Relaxed surfaces of Y5Ni2 (C2/c)

Miller indices refer to the conventional cell with roughly a = 16.0 Å, b = 6.4 Å, c = 7.0 Å, beta = 97.0°. A slab's termination, or an adsorbate's site, needn't be the most stable one. Unless it was free, the lattice is the bulk crystal's, which may come from another functional.

A (20-1) slab (8 Ni and 20 Y atoms), relaxed in r2SCAN:
28
Lattice="6.4055 0 0 3.2027 10.1465 0 0 0 25.0847" pbc="T T F"
Y 3.825 10.024 7.717
Ni 8.341 8.047 8.016
Y 2.629 5.023 8.298
Y 5.847 3.256 8.584
Y 5.776 6.978 8.627
Ni 1.85 2.248 8.869
Y 3.741 0.141 9.139
Ni 4.454 5.413 10.323
Y 2.751 7.836 10.397
Y 0.658 1.092 11.097
Y 3.488 2.969 11.088
Y 7.036 4.961 11.327
Ni 4.455 0.397 11.727
Y 5.971 8.36 12.015
Y 3.637 5.806 13.07
Ni 1.95 3.622 13.358
Y 8.978 9.204 13.758
Y 2.918 1.049 13.996
Y 5.747 2.926 13.988
Y 6.857 6.329 14.688
Ni 5.154 8.752 14.762
Y 2.665 3.878 15.946
Ni 4.555 1.771 16.215
Y 0.559 0.763 16.501
Y 3.832 7.187 16.457
Y 6.979 9.142 16.787
Ni 7.672 6.118 17.069
Y 5.784 4.141 17.368
